Relaxed point defects in Ta2O5 (C2/c)

Each is one defect in a periodic cell, named by the atoms that it adds and removes. Nearby atoms may have rearranged, and its site needn't be the most stable one. Unless it was free, the lattice is the bulk crystal's, which may come from another functional.

One Ta vacancy (O50Ta19, atomic moments summing to 0.9 μB), loosely relaxed in r2SCAN:
69
Lattice="6.4098 -7.3002 0.0262 -7.7545 -2.4334 5.342 -5.0652 -7.3002 -5.3944" pbc="T T T"
Ta -0.913 -13.334 -4.208
Ta -3.6 -10.814 -4.056
O 1.135 -13.723 -4.045
O -1.773 -14.928 -3.415
O -1.771 -10.089 -3.44
O 2.104 -11.899 -3.027
O -4.288 -9.388 -2.943
O -4.917 -5.805 -2.874
O -0.866 -12.432 -2.604
O -7.154 -9.993 -2.621
O -0.724 -7.62 -2.566
O -3.289 -11.73 -2.102
O 3.139 -9.464 -2.08
O -3.207 -7.029 -1.801
Ta -1.5 -6.138 -1.55
Ta -1.37 -10.871 -1.462
Ta -7.82 -8.511 -1.523
O 0.424 -10.249 -1.404
O -6.067 -7.762 -1.43
Ta -4.14 -13.18 -1.332
O -5.993 -12.795 -1.306
Ta -4.292 -8.488 -1.294
Ta 2.073 -6.052 -1.316
O 0.341 -5.393 -1.34
Ta 2.203 -10.87 -1.091
O -8.803 -11.833 -0.844
O -2.576 -14.312 -0.705
O -2.433 -9.403 -0.738
O 3.985 -6.952 -0.687
O -2.439 -4.501 -0.703
O -4.93 -5.174 -0.259
O 1.411 -2.748 -0.309
O -4.931 -10.052 -0.229
O 1.48 -7.56 -0.146
O -1.469 -11.917 0.027
O -7.915 -14.281 0.077
O -7.78 -9.421 0.069
O -1.446 -2.163 0.07
O -1.398 -7.007 0.162
O -10.242 -10.219 0.476
O -3.989 -12.604 0.623
O -3.967 -2.766 0.634
O -3.968 -7.684 0.678
O 2.43 -5.189 0.656
Ta -8.571 -10.906 1.133
O -6.745 -11.68 1.208
Ta -2.12 -8.472 1.194
O -6.721 -6.793 1.248
Ta -8.53 -6.151 1.23
Ta -2.01 -3.691 1.204
O -0.336 -9.266 1.284
Ta -5.01 -10.979 1.37
Ta 1.377 -8.484 1.444
Ta -4.973 -6.061 1.4
O -0.269 -4.375 1.368
O -3.053 -5.217 1.925
O -3.139 -10.081 1.962
O -9.387 -7.574 2.077
O -5.668 -9.506 2.485
O -5.563 -4.571 2.459
O 0.759 -7.047 2.605
O -8.455 -5.063 2.725
O -2.092 -7.613 2.82
O -4.614 -6.968 3.296
O -4.595 -2.068 3.28
Ta -2.729 -10.895 3.848
Ta -2.751 -6.072 3.881
O -0.992 -10.169 4.023
Ta -5.607 -3.564 4.102

One interstitial Ta atom (O50Ta21, charge +3), loosely relaxed in r2SCAN:
71
Lattice="6.4098 -7.3002 0.0262 -7.7545 -2.4334 5.342 -5.0652 -7.3002 -5.3944" pbc="T T T"
Ta -0.83 -13.511 -4.084
O -5.422 -6.822 -4.056
Ta -3.603 -10.929 -3.971
Ta -3.608 -6.24 -3.883
O -1.803 -14.984 -3.353
O -1.774 -10.105 -3.367
O -4.288 -9.451 -2.881
O 2.091 -11.921 -2.742
O -0.756 -12.437 -2.576
O -7.173 -10.044 -2.564
O -0.766 -7.557 -2.545
O -3.276 -11.855 -2.046
O 3.113 -9.358 -1.952
O -3.27 -6.987 -1.964
Ta -4.173 -13.46 -1.416
Ta -1.45 -10.955 -1.433
Ta -7.817 -8.574 -1.45
O -6.078 -7.806 -1.367
Ta -1.448 -6.055 -1.425
O 0.325 -10.237 -1.3
Ta -4.301 -8.528 -1.275
O 0.326 -5.343 -1.293
O -6.096 -12.794 -1.244
Ta 2.074 -6.063 -1.166
Ta 2.109 -10.844 -1.128
O -2.469 -14.267 -0.726
O -8.834 -11.862 -0.733
O -2.464 -9.406 -0.697
O 3.985 -6.931 -0.667
O -2.455 -4.51 -0.683
O -4.879 -14.996 -0.247
O -4.985 -10.04 -0.185
O -5.001 -5.153 -0.184
O 1.448 -2.753 -0.185
O 1.481 -7.621 -0.147
O -7.752 -14.264 0.141
O -1.597 -11.928 0.14
O -7.802 -9.503 0.141
O -1.429 -7.02 0.158
O -1.417 -2.154 0.168
O -10.319 -10.191 0.631
Ta -6.034 -13.629 0.745
O -4.215 -12.604 0.726
O -3.965 -7.673 0.675
O 2.511 -5.215 0.688
O -3.947 -2.824 0.697
Ta -8.55 -10.956 1.239
Ta -2.086 -8.512 1.206
Ta -8.54 -6.134 1.246
Ta -2.026 -3.671 1.224
O -0.35 -9.319 1.304
O -6.8 -6.854 1.308
Ta -5.034 -6.137 1.348
O -6.711 -11.785 1.427
Ta 1.397 -8.605 1.438
O -0.3 -4.419 1.388
Ta -4.924 -10.758 1.495
O -3.102 -5.242 1.942
O -3.137 -10.093 1.989
O -9.581 -7.665 1.971
O 0.698 -7.044 2.407
O -5.726 -9.385 2.513
O -5.606 -4.637 2.496
O -2.105 -7.627 2.829
O -8.565 -5.144 2.793
O -4.629 -2.099 3.338
O -4.625 -6.976 3.355
Ta -2.888 -6.046 3.716
Ta -2.754 -10.927 3.953
O -0.986 -10.248 4.015
Ta -5.628 -3.666 4.071

One interstitial Ta atom (O50Ta21, charge +1), loosely relaxed in r2SCAN:
71
Lattice="6.4098 -7.3002 0.0262 -7.7545 -2.4334 5.342 -5.0652 -7.3002 -5.3944" pbc="T T T"
Ta -0.769 -13.381 -4.108
O -5.415 -6.817 -4.062
Ta -3.688 -10.978 -3.969
Ta -3.657 -6.101 -4.008
O -1.789 -14.939 -3.372
O -1.799 -10.123 -3.394
O 2.169 -11.87 -2.86
O -4.301 -9.465 -2.869
O -0.778 -7.631 -2.599
O -0.757 -12.436 -2.536
O -7.205 -10.018 -2.535
O -3.281 -11.819 -2.03
O 3.106 -9.334 -2.004
O -3.343 -6.953 -2.013
Ta -7.892 -8.475 -1.517
O -6.059 -12.637 -1.39
Ta -1.456 -10.934 -1.423
O 0.318 -10.186 -1.404
O -6.114 -7.801 -1.41
Ta -1.622 -6.046 -1.398
Ta -4.296 -13.373 -1.3
Ta 2.08 -10.879 -1.296
Ta -4.342 -8.516 -1.28
O 0.277 -5.374 -1.259
Ta 2.156 -5.98 -1.19
O -8.839 -11.786 -0.763
O -2.458 -14.233 -0.708
O -2.481 -9.382 -0.717
O 3.967 -6.92 -0.684
O -2.478 -4.443 -0.701
O -4.989 -14.884 -0.214
O -4.999 -10.01 -0.193
O 1.446 -7.565 -0.177
O -4.938 -5.1 -0.214
O 1.46 -2.701 -0.15
O -7.848 -14.302 0.117
O -1.449 -7.063 0.148
O -1.374 -11.832 0.158
O -7.816 -9.327 0.237
O -1.445 -2.1 0.16
O -10.356 -10.089 0.621
O -3.968 -7.64 0.648
O -3.976 -12.515 0.655
O 2.47 -5.195 0.725
O -3.966 -2.758 0.652
Ta -8.603 -11.127 1.143
O -6.644 -6.799 1.145
Ta -2.112 -8.544 1.222
Ta -8.552 -5.998 1.22
Ta -2.126 -3.595 1.231
O -6.775 -11.656 1.264
O -0.341 -9.264 1.324
O -0.374 -4.378 1.313
Ta -4.977 -10.985 1.38
Ta 1.407 -8.513 1.39
Ta -4.867 -6.016 1.371
O -9.54 -7.726 1.897
O -3.163 -10.079 1.974
O -3.095 -5.2 1.955
Ta -7.478 -8.39 2.063
O -5.69 -9.424 2.444
O 0.764 -7.022 2.516
O -5.659 -4.591 2.493
O -2.11 -7.58 2.812
O -8.531 -5.141 2.846
O -4.605 -6.902 3.347
O -4.633 -2.084 3.355
Ta -2.802 -10.901 3.924
Ta -2.742 -6.094 3.909
O -1.022 -10.199 4.001
Ta -5.68 -3.623 4.062

One interstitial Ta atom (O50Ta21, charge -1), loosely relaxed in r2SCAN:
71
Lattice="6.4098 -7.3002 0.0262 -7.7545 -2.4334 5.342 -5.0652 -7.3002 -5.3944" pbc="T T T"
Ta -0.806 -13.444 -4.093
O -5.434 -6.862 -4.062
Ta -3.641 -10.98 -3.971
Ta -3.657 -6.185 -3.907
O -1.778 -14.985 -3.375
O -1.814 -10.116 -3.371
O -4.305 -9.482 -2.873
O 2.064 -11.95 -2.8
O -7.168 -10.049 -2.58
O -0.764 -12.475 -2.513
O -0.806 -7.571 -2.525
O -3.267 -11.8 -2.018
O -3.293 -7.008 -1.993
O 3.181 -9.341 -1.907
Ta -7.832 -8.556 -1.463
O -6.047 -12.682 -1.425
Ta -1.449 -10.966 -1.417
O -6.062 -7.841 -1.354
Ta -1.464 -6.088 -1.408
Ta -4.167 -13.403 -1.284
O 0.316 -10.213 -1.344
Ta 2.097 -6.078 -1.264
O 0.308 -5.374 -1.327
Ta 2.102 -10.853 -1.222
Ta -4.308 -8.594 -1.242
O -2.39 -14.283 -0.719
O -8.895 -11.828 -0.75
O -2.437 -9.406 -0.687
O 3.976 -6.934 -0.661
O -2.467 -4.518 -0.721
O -4.947 -15 -0.255
O -4.933 -10.088 -0.177
O -4.973 -5.148 -0.195
O 1.436 -2.751 -0.17
O 1.459 -7.596 -0.143
O -7.896 -9.463 0.124
O -1.424 -2.167 0.149
O -7.823 -14.297 0.222
O -1.475 -11.934 0.16
O -1.455 -7.042 0.168
O -10.425 -10.152 0.608
Ta -5.944 -13.345 0.667
O -3.948 -7.683 0.676
O 2.465 -5.232 0.718
O -3.958 -2.803 0.662
O -3.893 -12.687 0.759
Ta -8.671 -10.937 1.235
Ta -2.103 -3.678 1.22
O -6.916 -11.63 1.31
O -0.349 -9.291 1.329
Ta -2.115 -8.561 1.274
O -6.706 -6.872 1.317
Ta -8.473 -6.159 1.282
O -0.345 -4.413 1.327
Ta 1.403 -8.531 1.448
Ta -4.948 -6.114 1.366
Ta -4.973 -11.017 1.469
O -3.102 -10.107 2.004
O -9.558 -7.684 1.962
O -3.137 -5.227 1.957
O -5.704 -9.489 2.544
O 0.754 -7.059 2.49
O -5.651 -4.615 2.472
O -8.483 -5.163 2.832
O -2.113 -7.604 2.855
O -4.616 -2.123 3.34
O -4.641 -6.973 3.353
Ta -2.763 -10.917 3.941
Ta -2.804 -6.049 3.885
O -0.991 -10.217 4.019
Ta -5.646 -3.67 4.053

One interstitial Ta atom (O50Ta21, atomic moments summing to 0.8 μB), loosely relaxed in r2SCAN:
71
Lattice="6.4098 -7.3002 0.0262 -7.7545 -2.4334 5.342 -5.0652 -7.3002 -5.3944" pbc="T T T"
Ta -0.775 -13.382 -4.132
O -5.432 -6.831 -4.066
Ta -3.664 -10.956 -3.97
Ta -3.669 -6.109 -4.001
O -1.8 -14.936 -3.388
O -1.803 -10.127 -3.39
O 2.146 -11.872 -2.859
O -4.303 -9.452 -2.866
O -7.191 -9.986 -2.555
O -0.765 -12.45 -2.547
O -0.826 -7.656 -2.516
O -3.289 -11.821 -2.028
O 3.101 -9.331 -2.007
O -3.356 -6.942 -2.003
Ta -7.869 -8.445 -1.527
O -6.067 -12.628 -1.389
Ta -1.456 -10.944 -1.433
O 0.319 -10.197 -1.395
O -6.095 -7.778 -1.379
Ta -1.594 -6.054 -1.402
Ta -4.31 -13.369 -1.297
Ta 2.086 -10.882 -1.294
Ta -4.324 -8.513 -1.27
O 0.296 -5.353 -1.27
Ta 2.143 -5.991 -1.202
O -8.855 -11.803 -0.752
O -2.473 -14.222 -0.729
O -2.476 -9.386 -0.711
O 3.963 -6.93 -0.697
O -2.48 -4.443 -0.699
O -5 -14.882 -0.21
O -5.002 -10.014 -0.195
O 1.44 -7.57 -0.181
O -4.94 -5.099 -0.215
O 1.451 -2.692 -0.153
O -7.844 -14.303 0.118
O -1.377 -11.861 0.142
O -7.853 -9.378 0.173
O -1.428 -7.053 0.171
O -1.439 -2.098 0.151
O -10.368 -10.087 0.635
O -3.981 -12.519 0.653
O -3.947 -7.642 0.652
O 2.464 -5.196 0.708
O -3.963 -2.755 0.654
Ta -8.581 -11.076 1.17
Ta -2.099 -8.53 1.225
O -6.611 -6.765 1.241
Ta -8.54 -6.049 1.202
Ta -2.111 -3.592 1.222
O -6.767 -11.666 1.281
O -0.334 -9.272 1.33
O -0.361 -4.364 1.321
Ta -4.971 -10.986 1.38
Ta 1.411 -8.514 1.396
Ta -4.848 -6.016 1.371
O -9.582 -7.752 1.889
O -3.16 -10.076 1.971
Ta -7.53 -8.42 2.016
O -3.076 -5.186 1.974
O -5.702 -9.417 2.425
O 0.754 -7.02 2.515
O -5.624 -4.569 2.492
O -2.112 -7.578 2.821
O -8.552 -5.155 2.834
O -4.602 -6.914 3.342
O -4.634 -2.071 3.354
Ta -2.781 -10.915 3.902
Ta -2.758 -6.079 3.915
O -1.012 -10.205 3.995
Ta -5.652 -3.618 4.064

One interstitial Ta atom (O50Ta21, charge +2, atomic moments summing to 0.8 μB), loosely relaxed in r2SCAN:
71
Lattice="6.4098 -7.3002 0.0262 -7.7545 -2.4334 5.342 -5.0652 -7.3002 -5.3944" pbc="T T T"
Ta -0.752 -13.382 -4.093
O -5.389 -6.804 -4.062
Ta -3.7 -10.975 -3.971
Ta -3.635 -6.094 -4.01
O -1.784 -14.939 -3.369
O -1.801 -10.118 -3.39
O 2.204 -11.868 -2.859
O -4.306 -9.464 -2.868
O -0.771 -7.615 -2.62
O -0.747 -12.431 -2.523
O -7.206 -10.021 -2.53
O -3.281 -11.815 -2.031
O 3.101 -9.333 -2.007
O -3.32 -6.948 -2.018
Ta -7.891 -8.472 -1.52
O -6.068 -12.645 -1.395
Ta -1.452 -10.913 -1.447
O 0.321 -10.185 -1.407
O -6.115 -7.794 -1.4
Ta -1.613 -6.047 -1.372
Ta -4.303 -13.376 -1.336
Ta 2.084 -10.882 -1.293
Ta -4.341 -8.505 -1.287
O 0.285 -5.378 -1.26
Ta 2.167 -5.98 -1.146
O -8.842 -11.789 -0.772
O -2.458 -14.223 -0.713
O -2.481 -9.378 -0.719
O 3.971 -6.924 -0.662
O -2.482 -4.457 -0.692
O -4.968 -14.872 -0.211
O -4.996 -10 -0.187
O 1.446 -7.577 -0.181
O -4.962 -5.111 -0.217
O 1.461 -2.695 -0.148
O -7.854 -14.303 0.121
O -1.384 -11.806 0.164
O -7.79 -9.334 0.236
O -1.45 -7.061 0.157
O -1.448 -2.11 0.161
O -3.974 -12.503 0.638
O -10.342 -10.081 0.612
O -3.979 -7.636 0.649
O -3.966 -2.77 0.648
O 2.476 -5.195 0.741
Ta -8.611 -11.14 1.108
Ta -2.119 -8.56 1.226
O -6.715 -6.802 1.213
Ta -8.59 -5.93 1.177
Ta -2.127 -3.598 1.239
O -6.782 -11.656 1.271
O -0.346 -9.268 1.32
O -0.379 -4.387 1.311
Ta -4.984 -10.983 1.374
Ta 1.407 -8.529 1.387
Ta -4.871 -6.014 1.369
O -9.46 -7.698 1.899
O -3.172 -10.082 1.974
O -3.121 -5.206 1.954
Ta -7.423 -8.455 2.08
O -5.679 -9.429 2.456
O 0.756 -7.024 2.491
O -5.679 -4.598 2.487
O -2.115 -7.589 2.812
O -8.553 -5.142 2.83
O -4.62 -6.918 3.344
O -4.636 -2.084 3.351
Ta -2.814 -10.902 3.934
Ta -2.746 -6.11 3.905
O -1.034 -10.202 3.995
Ta -5.693 -3.622 4.051
